Relaxed structures: I4/mmm K2MgH4(001) on Fd-3m Si(110)

4 cells of K2MgH4(001) on 3 of Si(110), with [010] along [1-10]; the film is strained by +2.2% and −3.7% in the plane and +0.6% along its normal. The learned potential PET-MAD placed the film on the substrate, for up to three pairs of terminations. DFT then relaxed up to 6 Å on each side of the interface, with the rest of the substrate held and the rest of the film rigid, and the same atoms of each slab alone.

The interface (54 H, 24 K, 12 Mg and 72 Si atoms), relaxed in r2SCAN+rVV10:
162
Lattice="3.8403 0 0 0 16.293 0 0 0 57.6" pbc="T T F"
H 0.008 2.223 7.195
H 1.932 4.58 7.195
H 0.008 7.654 7.195
H 1.932 10.011 7.195
H 0.008 13.085 7.195
H 1.932 15.443 7.195
Si 1.927 0.02 8.411
Si 0.008 1.355 8.412
Si 1.927 5.451 8.411
Si 0.008 6.786 8.412
Si 1.927 10.882 8.411
Si 0.008 12.217 8.412
Si 0.006 2.723 10.311
Si 1.927 4.077 10.31
Si 0.006 8.154 10.311
Si 1.927 9.508 10.31
Si 0.006 13.585 10.311
Si 1.927 14.939 10.31
Si 1.922 0.004 12.225
Si 0.004 1.359 12.224
Si 1.922 5.435 12.225
Si 0.004 6.79 12.224
Si 1.922 10.866 12.225
Si 0.004 12.221 12.224
Si 0 2.716 14.139
Si 1.92 4.073 14.139
Si 0 8.146 14.139
Si 1.92 9.504 14.139
Si 0 13.578 14.139
Si 1.92 14.935 14.139
Si 1.92 0 16.059
Si 0 1.358 16.059
Si 1.92 5.431 16.059
Si 0 6.789 16.059
Si 1.92 10.862 16.059
Si 0 12.22 16.059
Si 0 2.716 17.979
Si 1.92 4.073 17.979
Si 0 8.146 17.979
Si 1.92 9.504 17.979
Si 0 13.578 17.979
Si 1.92 14.935 17.979
Si 1.92 0 19.899
Si 0 1.358 19.899
Si 1.92 5.431 19.899
Si 0 6.789 19.899
Si 1.92 10.862 19.899
Si 0 12.22 19.899
Si 0 2.716 21.819
Si 1.92 4.073 21.819
Si 0 8.146 21.819
Si 1.92 9.504 21.819
Si 0 13.578 21.819
Si 1.92 14.935 21.819
Si 1.92 0 23.739
Si 0 1.358 23.739
Si 1.92 5.431 23.739
Si 0 6.789 23.739
Si 1.92 10.862 23.739
Si 0 12.22 23.739
Si 0 2.726 25.643
Si 1.92 4.08 25.669
Si 0 8.145 25.675
Si 1.92 9.515 25.68
Si 0 13.602 25.66
Si 1.92 14.969 25.69
Si 1.92 0.025 27.634
Si 0 1.378 27.588
Si 1.92 5.363 27.641
Si 0 6.717 27.59
Si 1.92 10.856 27.617
Si 0 12.2 27.582
Si 0 13.988 29.042
Si 0.001 3.152 29.08
Si 0.001 8.494 29.055
Si 1.921 9.657 29.661
Si 1.92 15.146 29.701
Si 1.921 4.29 29.789
K 1.914 1.802 32.897
H 3.834 3.83 32.933
K 1.913 5.936 32.878
H 3.834 7.986 32.906
K 1.913 10.075 32.99
H 3.834 12.113 33.009
K 1.913 14.104 33.017
H 3.834 16.113 33.036
H 1.913 3.9 34.94
Mg 3.834 3.886 34.917
H 3.833 5.933 34.894
H 1.913 7.979 34.929
Mg 3.833 7.971 34.917
H 3.834 1.865 34.96
H 3.833 10.015 34.953
H 1.913 12.056 35.004
Mg 3.833 12.068 34.99
H 3.833 14.094 35.019
H 1.913 16.123 35.014
Mg 3.834 16.131 34.994
K 1.913 1.887 36.922
H 3.833 3.915 36.941
K 1.913 5.933 36.886
H 3.833 7.958 36.936
K 1.913 9.995 36.917
H 3.833 12.037 36.994
K 1.913 14.092 36.953
H 3.834 16.143 36.999
H 1.913 1.866 39.714
H 1.913 5.939 39.714
H 1.913 10.012 39.714
H 1.913 14.085 39.714
K 3.834 3.902 39.758
K 3.834 7.976 39.758
K 3.834 12.049 39.758
K 3.834 16.122 39.758
Mg 1.914 1.866 41.72
H 3.834 1.867 41.72
H 1.913 3.903 41.72
Mg 1.914 5.939 41.72
H 3.834 5.94 41.72
H 1.913 7.976 41.72
Mg 1.914 10.012 41.72
H 3.834 10.013 41.72
H 1.913 12.049 41.72
Mg 1.914 14.086 41.72
H 3.834 14.086 41.72
H 1.913 16.123 41.72
H 1.913 1.866 43.726
K 3.833 3.902 43.682
H 1.913 5.939 43.726
K 3.833 7.976 43.682
H 1.913 10.012 43.726
K 3.833 12.049 43.682
H 1.913 14.085 43.726
K 3.833 16.122 43.682
H 3.831 3.901 46.436
H 3.831 7.974 46.436
H 3.831 12.047 46.436
H 3.831 16.12 46.436
K 1.908 1.862 46.498
K 1.908 5.936 46.498
K 1.908 10.009 46.498
K 1.908 14.082 46.498
H 3.833 1.866 48.429
H 1.911 3.906 48.419
Mg 3.829 3.901 48.44
H 3.833 5.939 48.429
H 1.911 7.98 48.419
Mg 3.829 7.974 48.44
H 3.833 10.012 48.429
Mg 3.829 12.047 48.44
H 1.911 12.053 48.419
H 3.833 14.085 48.429
H 1.911 16.126 48.419
Mg 3.829 16.12 48.44
K 1.91 1.86 50.393
H 3.827 3.897 50.424
K 1.91 5.933 50.393
H 3.827 7.97 50.424
K 1.91 10.007 50.393
H 3.827 12.043 50.424
K 1.91 14.08 50.393
H 3.827 16.116 50.424

The strained slab of I4/mmm K2MgH4(001) alone (48 H, 24 K and 12 Mg atoms), relaxed in r2SCAN+rVV10:
84
Lattice="3.8403 0 0 0 16.293 0 0 0 30.72" pbc="T T F"
H 3.828 3.901 6.633
H 3.828 7.974 6.632
H 3.826 12.049 6.631
H 3.826 16.122 6.632
K 1.907 1.866 6.675
K 1.907 5.938 6.674
K 1.907 10.011 6.673
K 1.906 14.086 6.673
H 3.828 1.866 8.635
H 1.908 3.903 8.639
Mg 3.828 3.902 8.634
H 3.828 5.94 8.634
H 1.908 7.976 8.638
Mg 3.828 7.976 8.632
H 3.827 10.012 8.632
H 1.906 12.05 8.637
Mg 3.826 12.049 8.631
H 3.826 14.085 8.632
H 1.907 16.123 8.639
Mg 3.827 16.122 8.633
K 1.907 1.865 10.59
H 3.829 3.902 10.637
K 1.908 5.939 10.59
H 3.828 7.976 10.635
K 1.907 10.012 10.588
H 3.826 12.049 10.634
K 1.907 14.085 10.589
H 3.828 16.121 10.636
H 1.914 1.86 13.349
H 1.914 5.933 13.349
H 1.914 10.006 13.349
H 1.914 14.08 13.349
K 3.834 3.897 13.392
K 3.834 7.97 13.392
K 3.834 12.043 13.392
K 3.834 16.116 13.392
Mg 1.914 1.86 15.354
H 3.835 1.861 15.354
H 1.913 3.897 15.354
Mg 1.914 5.933 15.354
H 3.835 5.934 15.354
H 1.913 7.97 15.354
Mg 1.914 10.006 15.354
H 3.835 10.007 15.354
H 1.913 12.043 15.354
Mg 1.914 14.08 15.354
H 3.835 14.081 15.354
H 1.913 16.117 15.354
K 3.834 3.897 17.316
K 3.834 7.97 17.316
K 3.834 12.043 17.316
K 3.834 16.116 17.316
H 1.914 1.86 17.36
H 1.914 5.933 17.36
H 1.914 10.006 17.36
H 1.914 14.079 17.36
K 1.909 1.857 20.132
H 3.832 3.895 20.071
K 1.909 5.93 20.132
H 3.832 7.968 20.071
K 1.909 10.003 20.132
H 3.832 12.041 20.071
K 1.909 14.076 20.132
H 3.832 16.114 20.071
H 3.834 1.86 22.063
H 1.911 3.901 22.053
Mg 3.83 3.895 22.074
H 3.834 5.933 22.063
H 1.911 7.974 22.053
Mg 3.83 7.968 22.074
H 3.834 10.006 22.063
H 1.911 12.047 22.053
Mg 3.83 12.041 22.074
H 3.834 14.08 22.063
H 1.911 16.12 22.053
Mg 3.83 16.114 22.074
K 1.91 1.854 24.028
K 1.91 5.927 24.028
K 1.91 10.001 24.028
K 1.91 14.074 24.028
H 3.828 3.891 24.059
H 3.828 7.964 24.059
H 3.828 12.037 24.059
H 3.828 16.11 24.059
